Relaxed structures from a DFT study of an O vacancy holding one H in amorphous In-Ga oxide (In:Ga = 3:1)

They can include metastable forms and reference structures, such as a clean host or a free molecule. Learned potentials proposed many of the starting structures, and made any amorphous part.

A periodic cell (Ga18HIn54O107, charge +1), relaxed in r2SCAN:
180
Lattice="13.272 0 0 0 13.272 0 0 0 13.272" pbc="T T T"
O 8.638 7.326 0.049
O 5.874 2.333 0.107
O 9.292 9.825 0.236
O 5.196 12.869 0.199
O 8.593 4.73 0.301
O 3.269 2.241 0.411
O 3.672 5.144 0.405
O 11.441 2.715 0.507
O 1.154 6.969 0.543
O 3.568 10.404 0.717
In 12.136 0.536 0.832
O 5.847 7.254 0.817
Ga 12.719 10.666 0.971
In 9.518 11.745 0.992
Ga 7.391 6.127 1.08
In 6.972 0.771 1.243
In 12.77 4.162 1.245
O 6.434 10.303 1.175
O 11.338 5.738 1.264
In 12.547 7.55 1.26
In 4.747 3.594 1.413
In 9.635 2.839 1.523
Ga 9.114 8.586 1.606
O 1.545 3.947 1.693
In 4.934 8.962 1.84
In 4.172 12.135 1.911
In 2.015 1.786 2.013
O 6.426 4.718 1.952
O 11.331 11.299 2.009
In 2.335 5.967 2.1
O 0.022 9.409 2.216
O 10.802 8.127 2.321
O 0.196 0.75 2.424
O 10.609 1.066 2.458
O 7.969 2.044 2.642
O 8.425 6.889 2.556
O 8.327 12.35 2.623
Ga 10.179 6.093 2.697
O 3.224 7.91 2.685
O 5.697 0.135 2.804
O 2.763 13.268 2.95
O 3.798 2.675 3.04
O 9.436 4.389 2.966
O 8.38 9.405 3.15
O 12.278 3.694 3.168
O 0.516 6.636 3.156
In 6.938 10.951 3.283
O 4.834 10.744 3.382
In 7.509 3.944 3.586
O 5.96 8.139 3.637
O 3.797 5.386 3.67
In 11.589 10.041 3.679
In 12.111 1.779 3.846
In 1.459 8.641 3.75
O 1.984 10.692 3.947
In 9.062 0.471 3.974
In 1.01 12.641 4.022
Ga 7.728 7.899 4.158
In 5.097 1.389 4.325
Ga 3.397 3.803 4.501
In 12.893 5.129 4.466
O 10.866 6.177 4.46
In 4.39 7.2 4.556
O 5.98 3.296 4.803
O 12.472 11.774 4.756
O 0.509 1.184 4.961
O 1.621 4.31 5.028
O 7.869 6.08 5.136
O 13.087 9.08 5.098
In 3.623 11.356 5.078
O 7.471 1.013 5.249
O 10.696 1.045 5.181
O 10.39 9.301 5.17
O 2.556 7.643 5.512
O 9.623 11.99 5.514
Ga 9.568 5.344 5.559
O 7.079 11.001 5.553
O 3.452 2.369 5.653
O 9.073 3.6 5.652
O 4.671 13.08 5.73
O 7.957 8.615 5.92
O 12.232 3.527 5.965
In 11.512 7.769 5.98
Ga 9.009 10.282 6.02
Ga 11.281 12.607 6.108
O 13.072 6.321 6.248
Ga 0.249 10.549 6.211
O 1.621 11.89 6.211
In 0.994 2.603 6.307
O 5.438 7.328 6.443
O 4.234 9.919 6.375
In 7.262 2.833 6.541
In 1.882 5.829 6.534
In 6.712 12.849 6.477
H 3.754 5.207 6.761
Ga 6.973 6.363 6.804
In 6.193 9.361 6.788
In 10.484 2.351 6.85
O 10.349 6.101 7.068
O 12.155 11.269 7.269
In 3.919 1.285 7.444
O 6.454 4.637 7.383
In 2.954 8.744 7.443
O 11.552 0.608 7.516
O 5.995 1.488 7.582
In 12.247 4.921 7.701
O 1.088 9.683 7.738
O 1.03 4.188 7.795
O 1.757 1.366 7.878
O 9.319 10.368 7.92
Ga 4.714 4.588 8.002
O 11.387 8.52 7.968
O 8.671 2.24 8.08
O 1.897 7.013 8.217
In 1.548 12.539 8.168
O 7.744 6.983 8.355
O 3.852 3.109 8.547
O 11.1 3.457 8.521
Ga 11.144 10.348 8.535
O 7.07 12.503 8.466
O 3.596 12.673 8.479
O 5.979 10.068 8.742
In 9.835 7.111 8.912
In 0.124 8.113 8.866
O 12.178 6.344 9.28
In 7.169 1.333 9.412
In 1.901 3.08 9.382
O 4.853 5.752 9.406
O 3.757 8.521 9.369
In 11.718 0.412 9.53
In 5.244 11.979 9.482
In 8.648 11.566 9.553
O 10.798 11.756 9.779
In 9.599 3.529 9.887
In 3.007 6.62 10.023
O 0.416 12.538 9.967
In 6.848 6.021 10.097
O 12.364 9.589 10.104
O 0.079 1.963 10.162
Ga 5.303 9.073 10.153
O 7.586 3.211 10.411
O 8.972 5.713 10.409
O 8.5 0.145 10.498
O 5.583 0.485 10.579
O 1.947 4.856 10.646
O 9.832 8.509 10.59
O 1.015 7.48 10.757
O 10.607 1.645 10.859
O 6.473 7.945 10.993
O 2.769 2.222 11.134
In 13.074 5.759 11.092
O 7.627 10.626 11.115
O 4.861 10.669 11.235
O 11.111 4.439 11.257
In 1.319 0.673 11.418
In 0.025 10.992 11.351
Ga 11.43 8.674 11.473
O 1.897 10.12 11.638
In 12.188 2.733 11.78
O 3.715 7.407 11.92
In 8.194 8.806 11.887
O 2.93 12.8 11.94
Ga 9.323 0.632 12.034
O 6.173 5.282 12.031
In 4.397 1.116 12.168
O 11.722 7.037 12.253
Ga 3.326 11.066 12.286
In 7.3 3.512 12.427
In 9.987 5.803 12.419
In 1.903 8.273 12.475
In 2.255 3.805 12.584
O 0.223 4.349 12.553
In 6.476 11.407 12.661
Ga 4.894 6.354 12.812
O 12.427 9.491 12.822
O 10.651 12.953 12.936
O 0.375 1.575 12.988
O 8.649 2.005 13.093
O 0.08 12.034 13.21
O 7.987 12.755 13.19

A periodic cell (Ga18HIn54O107, charge +1), relaxed in HSE06:
180
Lattice="13.272 0 0 0 13.272 0 0 0 13.272" pbc="T T T"
O 8.631 7.343 0.042
O 5.865 2.339 0.085
O 5.186 12.86 0.179
O 8.571 4.758 0.258
O 9.267 9.839 0.256
O 3.254 2.235 0.398
O 3.667 5.129 0.409
O 11.46 2.693 0.506
O 1.156 6.986 0.574
O 3.597 10.434 0.74
In 12.15 0.507 0.819
O 5.832 7.239 0.818
Ga 12.674 10.618 0.981
In 9.499 11.749 1.013
Ga 7.387 6.126 1.075
In 6.957 0.792 1.226
In 12.771 4.14 1.24
O 6.424 10.297 1.185
O 11.386 5.723 1.287
In 12.566 7.528 1.333
In 4.737 3.579 1.399
In 9.661 2.787 1.507
Ga 9.117 8.57 1.601
O 1.539 3.951 1.674
In 4.934 8.961 1.848
O 6.424 4.687 1.922
In 4.197 12.155 1.921
In 2.023 1.785 2.012
O 11.299 11.253 2.023
In 2.329 5.971 2.111
O 10.785 8.076 2.306
O 0.001 9.407 2.264
O 0.211 0.748 2.405
O 10.628 1.033 2.457
O 8.005 2.006 2.616
O 8.413 6.858 2.552
Ga 10.18 6.082 2.685
O 3.217 7.922 2.7
O 8.319 12.323 2.652
O 5.658 0.229 2.764
O 9.449 4.359 2.909
O 2.756 13.263 2.933
O 3.769 2.704 3.026
O 8.369 9.365 3.147
O 12.326 3.666 3.176
O 0.528 6.635 3.183
In 6.959 10.909 3.297
O 4.864 10.781 3.395
In 7.54 3.901 3.522
O 5.942 8.13 3.641
O 3.753 5.4 3.695
In 11.61 10.085 3.731
In 12.123 1.751 3.822
In 1.465 8.654 3.777
In 9.08 0.441 3.98
O 1.999 10.701 3.997
In 1.037 12.652 4.039
Ga 7.714 7.88 4.162
In 5.087 1.419 4.323
Ga 3.342 3.806 4.493
In 12.876 5.122 4.468
O 10.862 6.156 4.455
In 4.377 7.201 4.567
O 6.062 3.271 4.761
O 12.498 11.806 4.756
O 0.538 1.212 4.938
O 1.598 4.288 5.072
O 13.097 9.1 5.123
In 3.651 11.355 5.09
O 10.713 1.049 5.175
O 7.886 6.115 5.155
O 10.401 9.289 5.171
O 7.53 0.997 5.274
O 2.553 7.638 5.529
O 9.667 11.966 5.484
O 3.557 2.387 5.63
Ga 9.567 5.365 5.574
O 7.083 11.023 5.564
O 9.091 3.623 5.663
O 4.682 13.085 5.714
O 7.94 8.649 5.91
O 12.213 3.541 5.986
In 11.521 7.776 5.994
Ga 9.014 10.283 6.021
Ga 11.298 12.613 6.106
O 13.06 6.315 6.241
In 0.899 2.612 6.34
Ga 0.271 10.549 6.251
O 1.618 11.896 6.254
O 5.443 7.346 6.432
O 4.226 9.913 6.384
In 7.277 2.834 6.519
In 1.862 5.83 6.549
In 6.704 12.867 6.477
In 10.469 2.35 6.845
H 3.738 5.23 6.753
Ga 6.961 6.367 6.802
In 6.189 9.38 6.786
O 10.352 6.136 7.072
O 6.437 4.636 7.338
O 12.145 11.261 7.26
In 3.931 1.325 7.434
O 11.56 0.617 7.514
In 2.953 8.735 7.453
O 6.001 1.505 7.573
In 12.226 4.935 7.708
O 0.999 4.196 7.812
O 1.089 9.648 7.751
O 1.764 1.399 7.853
O 9.312 10.383 7.92
Ga 4.717 4.601 7.99
O 11.389 8.523 7.987
O 8.665 2.232 8.066
O 1.899 7.009 8.228
In 1.575 12.592 8.178
O 7.739 6.98 8.351
O 3.836 3.135 8.531
O 11.06 3.482 8.499
Ga 11.135 10.353 8.53
O 7.065 12.516 8.463
O 3.61 12.725 8.477
O 5.953 10.098 8.732
In 9.816 7.123 8.913
In 0.123 8.109 8.885
O 12.194 6.338 9.285
In 7.175 1.336 9.402
In 1.903 3.103 9.382
O 4.863 5.767 9.387
O 3.764 8.515 9.371
In 11.723 0.395 9.52
In 5.242 12.009 9.484
In 8.639 11.58 9.552
O 10.784 11.762 9.756
In 9.6 3.518 9.889
In 3.018 6.615 10.019
O 0.43 12.525 9.965
O 0.085 1.963 10.14
In 6.839 6.069 10.103
Ga 5.301 9.104 10.148
O 12.376 9.595 10.129
O 7.616 3.184 10.421
O 8.96 5.725 10.393
O 8.484 0.145 10.507
O 5.57 0.515 10.561
O 9.842 8.505 10.598
O 1.963 4.86 10.653
O 10.625 1.613 10.848
O 1.007 7.463 10.762
O 6.486 7.986 10.98
O 2.765 2.23 11.128
In 13.065 5.745 11.094
O 7.635 10.642 11.128
O 4.863 10.692 11.232
O 11.082 4.405 11.26
In 1.327 0.685 11.384
In 0.059 10.973 11.367
Ga 11.448 8.647 11.475
O 1.912 10.106 11.692
In 12.183 2.714 11.768
O 3.699 7.378 11.923
In 8.212 8.826 11.886
O 2.916 12.799 11.924
Ga 9.319 0.632 12.034
O 6.151 5.281 11.998
In 4.388 1.107 12.158
O 11.7 6.996 12.22
Ga 3.34 11.077 12.309
In 7.292 3.521 12.416
In 9.961 5.807 12.379
O 0.221 4.323 12.534
In 1.893 8.242 12.467
In 2.254 3.807 12.579
In 6.483 11.402 12.681
Ga 4.883 6.335 12.817
O 12.441 9.434 12.841
O 0.338 1.526 12.938
O 10.622 12.957 12.97
O 8.653 2.021 13.076
O 0.032 11.984 13.221
O 7.971 12.764 13.216

A periodic cell (Ga18HIn54O107, net moment 1 μB), relaxed in r2SCAN:
180
Lattice="13.272 0 0 0 13.272 0 0 0 13.272" pbc="T T T"
O 8.756 7.41 0.118
O 7.951 12.921 0.121
O 8.629 4.818 0.232
O 5.09 12.965 0.32
O 3.762 5.249 0.411
O 9.117 9.946 0.376
O 3.365 2.376 0.49
O 11.592 2.702 0.48
O 1.147 7.035 0.501
O 3.294 10.328 0.59
O 6.026 7.305 0.746
In 12.256 0.423 0.803
Ga 12.878 10.697 0.931
Ga 7.517 6.147 1.123
In 9.586 11.835 1.058
In 12.754 4.294 1.187
O 6.086 10.471 1.208
O 11.313 5.829 1.342
In 12.544 7.638 1.285
In 6.658 0.858 1.392
In 9.743 2.644 1.401
In 4.792 3.665 1.44
O 1.533 4.085 1.544
In 1.762 1.934 1.71
Ga 9.179 8.609 1.681
O 6.524 4.764 1.897
O 11.52 11.421 1.931
In 4.276 11.707 1.902
In 2.335 6 2.025
In 5.106 8.737 2.023
O 0.261 9.424 2.093
O 10.921 8.505 2.301
O 10.773 0.954 2.363
O 0.344 0.606 2.453
O 8.194 1.731 2.507
O 8.606 6.809 2.592
O 3.246 7.811 2.732
O 5.611 2.345 2.798
Ga 10.116 5.735 2.756
O 9.428 4.059 2.944
O 8.708 11.99 2.921
O 8.041 9.241 3.041
O 5.848 12.873 2.959
O 12.404 3.699 3.133
O 0.511 6.595 3.158
O 2.877 2.18 3.43
In 7.384 3.531 3.367
In 6.917 11.015 3.353
O 3.07 12.688 3.429
O 3.733 5.115 3.564
O 5.957 7.587 3.594
In 11.575 10.156 3.639
O 4.821 10.339 3.551
In 12.152 1.758 3.747
In 1.406 8.523 3.799
In 9.135 0.397 4.005
In 4.575 1.009 4.038
Ga 7.696 7.794 4.181
In 1.081 12.77 4.198
Ga 3.16 3.623 4.506
In 12.871 5.136 4.512
O 10.798 6.064 4.47
O 1.778 10.431 4.535
In 4.322 6.933 4.584
O 12.492 11.865 4.697
O 12.911 9.048 4.992
O 10.729 1.124 5.125
O 0.415 1.281 5.051
O 10.24 9.374 5.058
In 3.619 11.324 5.112
O 7.512 1.183 5.163
O 7.896 6.159 5.22
O 1.556 4.196 5.263
O 2.542 7.528 5.521
O 4.415 2.712 5.576
O 7.111 11.117 5.603
Ga 9.502 5.348 5.683
O 9.645 12.119 5.747
O 4.678 13.129 5.826
In 11.414 7.85 5.921
O 7.817 8.662 5.895
O 8.956 3.659 5.998
O 12.058 3.68 6.009
Ga 8.961 10.357 6.006
Ga 0.405 10.536 6.08
Ga 11.402 12.663 6.12
In 6.903 3.005 6.177
O 13.019 6.381 6.259
O 1.595 12.115 6.29
In 6.781 13.035 6.438
O 5.326 7.451 6.479
In 0.539 2.615 6.567
In 1.787 5.805 6.656
O 4.241 10.166 6.665
In 10.425 2.375 6.819
H 3.683 5.32 6.77
Ga 6.932 6.553 6.791
In 6.176 9.492 6.854
O 10.302 6.252 7.093
O 6.355 4.775 7.188
O 12.196 11.215 7.16
In 4.035 1.449 7.369
In 3.029 8.693 7.396
O 11.79 0.708 7.482
O 6.162 1.668 7.603
O 1.132 9.592 7.571
O 1.871 1.59 7.782
In 12.117 5.097 7.787
O 0.856 4.285 7.94
O 11.386 8.542 7.935
O 9.227 10.178 7.883
Ga 4.69 4.761 7.968
O 9.094 1.544 8.238
In 1.509 12.812 8.189
O 1.95 7.048 8.284
O 7.698 7.088 8.372
Ga 11.124 10.362 8.406
O 7.025 12.571 8.435
O 3.904 3.24 8.509
O 10.931 3.606 8.479
O 3.596 12.966 8.566
In 9.774 7.3 8.911
In 0.171 8.204 8.863
O 6.186 10.164 8.861
In 10.639 0.453 9.241
In 7.295 1.315 9.411
In 2.013 3.263 9.418
O 4.884 5.894 9.377
O 12.215 6.483 9.379
O 3.864 8.637 9.35
In 8.43 11.345 9.471
In 5.187 12.084 9.467
O 10.586 11.684 9.6
O 12.364 9.68 10.029
O 0.559 12.652 9.998
In 9.685 3.649 10.051
In 6.863 6.135 10.1
In 3.071 6.806 10.099
O 0.331 2.261 10.242
Ga 5.361 9.189 10.224
O 7.654 3.256 10.29
O 8.997 5.837 10.42
O 8.643 0.032 10.491
O 9.823 8.604 10.65
O 5.769 0.449 10.694
O 2.083 5.021 10.694
O 1.085 7.641 10.819
O 10.639 1.737 10.879
O 6.508 8.027 11.056
O 2.934 2.368 11.174
In 13.192 5.91 11.152
O 4.867 10.791 11.244
O 11.163 4.523 11.331
O 7.624 10.692 11.253
In 0.052 11.101 11.256
In 1.399 0.807 11.352
Ga 11.483 8.754 11.425
O 1.914 10.198 11.475
In 12.269 2.772 11.736
O 6.153 5.31 11.935
O 3.006 12.929 11.883
O 3.783 7.555 11.994
In 8.205 8.881 12.009
Ga 9.3 0.635 12.078
In 4.463 1.216 12.158
Ga 3.268 11.176 12.213
In 7.334 3.595 12.344
O 11.768 7.151 12.312
In 10.026 5.926 12.409
O 0.272 4.404 12.507
In 2.356 3.946 12.563
In 1.991 8.483 12.601
O 12.419 9.667 12.725
In 6.465 11.598 12.688
Ga 4.979 6.438 12.789
O 8.793 2.191 12.88
O 10.661 12.975 12.916
O 0.561 1.593 13.098
O 0.204 12.091 13.161
O 5.923 2.409 13.252

A periodic cell (Ga18HIn54O107, net moment 1 μB), relaxed in HSE06:
180
Lattice="13.272 0 0 0 13.272 0 0 0 13.272" pbc="T T T"
O 8.748 7.434 0.106
O 7.943 12.917 0.115
O 8.604 4.863 0.181
O 5.112 12.96 0.312
O 3.752 5.229 0.42
O 9.105 9.961 0.37
O 3.35 2.38 0.481
O 11.59 2.706 0.476
O 1.145 7.057 0.532
O 3.334 10.373 0.625
O 5.998 7.299 0.749
In 12.262 0.415 0.818
Ga 12.84 10.673 0.94
Ga 7.507 6.159 1.109
In 9.576 11.836 1.065
In 12.741 4.287 1.182
O 6.1 10.463 1.223
In 12.56 7.626 1.347
In 6.667 0.848 1.395
In 9.756 2.6 1.415
In 4.798 3.639 1.413
O 11.343 5.835 1.37
O 1.515 4.1 1.526
In 1.747 1.953 1.704
Ga 9.178 8.619 1.671
O 6.519 4.753 1.867
O 11.491 11.395 1.948
In 4.285 11.731 1.917
In 2.335 6.001 2.037
In 5.096 8.748 2.024
O 0.231 9.434 2.139
O 10.916 8.509 2.29
O 10.797 0.957 2.377
O 0.353 0.614 2.461
O 8.193 1.717 2.52
O 8.598 6.812 2.577
Ga 10.105 5.735 2.745
O 3.243 7.817 2.738
O 5.608 2.344 2.79
O 9.411 4.06 2.887
O 8.662 12.033 2.895
O 8.06 9.254 3.047
O 5.829 12.887 2.957
O 12.431 3.686 3.137
O 0.524 6.605 3.175
In 7.377 3.526 3.333
O 2.885 2.211 3.391
In 6.914 11.019 3.354
O 4.828 10.358 3.545
O 3.06 12.693 3.452
O 3.72 5.144 3.582
O 5.951 7.613 3.595
In 11.593 10.133 3.652
In 12.164 1.758 3.762
In 1.419 8.532 3.82
In 9.141 0.386 4.024
In 4.554 1.023 4.033
Ga 7.692 7.809 4.177
In 1.079 12.77 4.217
Ga 3.16 3.635 4.492
In 12.865 5.137 4.505
O 10.801 6.043 4.456
In 4.325 6.947 4.585
O 1.788 10.431 4.562
O 12.507 11.853 4.704
O 12.925 9.043 5.013
O 10.736 1.125 5.126
O 0.423 1.28 5.061
O 10.265 9.357 5.073
In 3.627 11.322 5.103
O 7.551 1.164 5.205
O 7.921 6.184 5.229
O 1.562 4.218 5.254
O 2.555 7.533 5.532
O 4.359 2.687 5.566
O 7.098 11.134 5.599
Ga 9.518 5.364 5.684
O 9.658 12.092 5.689
O 4.672 13.132 5.811
O 7.812 8.699 5.876
O 9.008 3.67 6.015
O 12.095 3.665 6.017
In 11.434 7.858 5.952
Ga 8.961 10.35 5.992
Ga 0.402 10.539 6.099
Ga 11.393 12.638 6.12
In 6.997 2.987 6.198
O 13.021 6.37 6.249
O 1.571 12.112 6.321
In 6.744 13.03 6.436
In 0.605 2.649 6.532
O 5.35 7.447 6.458
O 4.235 10.134 6.631
In 1.791 5.82 6.653
In 10.461 2.368 6.832
H 3.691 5.323 6.751
Ga 6.927 6.528 6.785
In 6.171 9.494 6.839
O 6.352 4.75 7.148
O 10.325 6.26 7.091
O 12.167 11.186 7.153
In 4.043 1.466 7.363
In 3.012 8.707 7.407
O 11.713 0.661 7.5
O 6.164 1.683 7.594
O 1.118 9.576 7.586
O 1.873 1.596 7.781
In 12.14 5.085 7.777
O 0.883 4.289 7.932
O 9.211 10.209 7.873
Ga 4.7 4.743 7.952
O 11.365 8.538 7.968
In 1.544 12.829 8.203
O 9.089 1.618 8.276
O 1.954 7.053 8.281
O 7.699 7.068 8.357
Ga 11.1 10.362 8.41
O 7.025 12.591 8.434
O 3.892 3.243 8.505
O 10.949 3.617 8.475
O 3.623 12.972 8.539
O 6.157 10.189 8.836
In 9.761 7.288 8.903
In 0.167 8.2 8.876
In 10.586 0.446 9.254
O 3.87 8.621 9.348
In 7.283 1.331 9.411
In 2.011 3.26 9.425
O 4.899 5.885 9.35
O 12.252 6.461 9.359
In 8.411 11.358 9.467
In 5.193 12.11 9.478
O 10.555 11.679 9.602
In 9.687 3.621 10.027
O 12.378 9.684 10.048
O 0.626 12.628 10.019
In 6.855 6.164 10.104
In 3.086 6.782 10.076
Ga 5.36 9.212 10.207
O 0.341 2.263 10.269
O 7.673 3.243 10.315
O 8.986 5.842 10.392
O 8.63 0.046 10.496
O 9.835 8.588 10.65
O 5.741 0.495 10.662
O 2.094 5.013 10.696
O 1.08 7.613 10.807
O 10.639 1.726 10.883
O 6.523 8.058 11.03
In 13.175 5.895 11.143
O 2.93 2.365 11.18
O 7.61 10.698 11.245
O 4.867 10.807 11.237
O 11.133 4.505 11.323
In 0.085 11.085 11.27
In 1.404 0.812 11.368
Ga 11.495 8.741 11.427
O 1.93 10.182 11.529
In 12.254 2.771 11.735
O 6.137 5.312 11.917
O 3 12.929 11.908
O 3.765 7.512 11.983
In 8.222 8.896 11.991
Ga 9.284 0.643 12.091
In 4.461 1.21 12.161
Ga 3.284 11.179 12.242
In 7.331 3.601 12.348
O 11.754 7.122 12.282
In 10 5.939 12.36
O 0.263 4.401 12.496
In 2.345 3.945 12.559
In 1.971 8.429 12.56
O 12.444 9.628 12.733
In 6.476 11.571 12.717
Ga 4.962 6.414 12.799
O 8.782 2.194 12.908
O 10.641 13.003 12.956
O 0.55 1.575 13.107
O 5.924 2.401 13.243
O 0.159 12.067 13.168

A periodic cell (Ga18HIn54O107, charge -1), relaxed in r2SCAN:
180
Lattice="13.272 0 0 0 13.272 0 0 0 13.272" pbc="T T T"
O 8.782 7.393 0.103
O 8.696 4.803 0.18
O 7.923 12.89 0.173
O 5.05 12.945 0.291
O 3.758 5.263 0.39
O 9.089 9.94 0.414
O 3.326 2.371 0.463
O 11.541 2.717 0.453
O 1.16 7.076 0.488
O 3.23 10.355 0.551
In 12.204 0.453 0.801
O 6.075 7.296 0.76
Ga 12.867 10.714 0.938
Ga 7.564 6.112 1.091
In 9.562 11.826 1.099
In 12.722 4.287 1.176
O 6.052 10.447 1.193
In 12.542 7.657 1.27
In 6.609 0.881 1.363
In 9.671 2.741 1.363
In 4.773 3.657 1.385
O 11.36 5.859 1.405
O 1.515 4.096 1.496
In 1.717 1.927 1.679
Ga 9.174 8.591 1.7
O 6.552 4.702 1.78
O 11.518 11.442 1.944
In 4.287 11.662 1.9
In 2.328 6.003 1.999
In 5.203 8.697 2.084
O 0.255 9.444 2.108
O 10.92 8.532 2.305
O 10.723 1.026 2.361
O 0.293 0.6 2.457
O 8.123 1.802 2.467
O 8.62 6.807 2.588
O 5.511 2.284 2.713
O 3.28 7.796 2.723
Ga 10.134 5.73 2.783
O 5.861 12.847 2.945
O 9.408 4.079 2.956
O 7.972 9.215 3.024
O 8.791 11.952 3.028
O 12.439 3.678 3.128
O 0.533 6.598 3.163
O 2.776 2.123 3.422
In 7.272 3.593 3.43
In 6.944 11.038 3.419
O 3.065 12.645 3.419
O 3.706 5.065 3.525
O 5.976 7.482 3.618
In 11.592 10.157 3.647
O 4.855 10.312 3.57
In 12.13 1.759 3.774
In 1.423 8.508 3.797
In 9.125 0.515 3.889
In 4.53 0.991 4.014
Ga 7.707 7.769 4.197
In 1.079 12.786 4.202
Ga 3.093 3.581 4.467
In 12.877 5.128 4.51
O 10.807 6.069 4.503
In 4.302 6.867 4.564
O 1.816 10.394 4.556
O 12.497 11.843 4.726
O 12.937 9.047 4.996
O 10.72 1.032 5.142
O 0.385 1.266 5.081
O 10.261 9.36 5.07
In 3.641 11.314 5.127
O 7.634 1.122 5.194
O 1.531 4.205 5.254
O 7.915 6.166 5.262
O 2.541 7.492 5.512
O 4.279 2.647 5.556
O 7.131 11.083 5.641
Ga 9.521 5.368 5.74
O 4.715 13.106 5.796
In 11.458 7.844 5.923
O 7.84 8.659 5.888
O 12.063 3.671 5.986
In 6.936 3.048 6.059
Ga 8.987 10.284 6.084
Ga 0.457 10.522 6.084
O 9.657 12.023 6.102
O 9.023 3.704 6.168
Ga 11.407 12.63 6.171
O 13.027 6.366 6.268
O 1.635 12.122 6.27
O 5.289 7.434 6.448
In 6.826 13.022 6.421
In 0.537 2.624 6.579
In 1.796 5.789 6.672
O 4.28 10.158 6.681
In 10.468 2.364 6.823
H 3.697 5.273 6.793
Ga 6.867 6.496 6.786
In 6.2 9.449 6.882
O 10.285 6.33 7.144
O 12.307 11.234 7.222
In 4.047 1.435 7.349
O 6.379 4.752 7.28
In 3.089 8.653 7.375
O 11.786 0.703 7.508
O 6.191 1.69 7.53
O 1.208 9.588 7.57
O 1.859 1.586 7.795
In 12.113 5.148 7.83
O 0.869 4.289 7.937
O 11.497 8.554 7.926
Ga 4.696 4.714 8.005
O 9.238 9.886 8.011
In 1.49 12.81 8.177
O 2.011 7.041 8.29
O 7.525 7.231 8.336
O 9.137 1.702 8.367
Ga 11.204 10.353 8.422
O 7.056 12.583 8.425
O 3.914 3.195 8.543
O 11.079 3.557 8.502
O 3.592 12.945 8.526
In 9.574 7.61 8.762
In 0.245 8.225 8.877
O 6.231 10.186 8.873
In 10.629 0.454 9.256
O 3.926 8.634 9.338
In 7.276 1.339 9.384
In 2.003 3.27 9.416
O 4.865 5.859 9.411
O 12.389 6.491 9.394
In 5.194 12.097 9.436
In 8.412 11.308 9.459
O 10.532 11.678 9.523
In 9.638 3.624 9.905
O 12.376 9.703 10.042
O 0.527 12.662 9.988
In 6.848 6.142 10.076
In 3.102 6.834 10.129
O 0.304 2.287 10.242
Ga 5.393 9.211 10.235
O 7.618 3.291 10.274
O 8.965 5.915 10.271
O 8.611 0.016 10.491
O 5.733 0.487 10.635
O 2.095 5.042 10.712
O 9.829 8.613 10.686
O 10.626 1.688 10.914
O 1.161 7.706 10.85
O 6.525 8.038 11.065
O 2.894 2.38 11.165
O 11.057 4.499 11.248
In 0.013 5.968 11.175
O 4.874 10.82 11.229
In 1.348 0.831 11.344
O 7.63 10.692 11.27
In 0.079 11.108 11.27
Ga 11.504 8.744 11.422
O 1.941 10.226 11.432
In 12.207 2.818 11.697
O 2.973 12.96 11.833
O 6.19 5.343 11.949
O 3.827 7.592 12.018
In 8.204 8.887 12.037
Ga 9.293 0.624 12.069
In 4.435 1.223 12.12
In 9.976 5.961 12.235
Ga 3.271 11.224 12.186
In 7.329 3.599 12.33
O 11.77 7.132 12.297
O 0.222 4.415 12.487
In 2.323 3.947 12.563
In 2.061 8.556 12.652
O 12.436 9.647 12.743
In 6.457 11.585 12.7
Ga 5.004 6.452 12.807
O 8.721 2.145 12.884
O 10.626 12.947 12.937
O 0.521 1.603 13.102
O 5.882 2.411 13.182
O 0.179 12.107 13.158
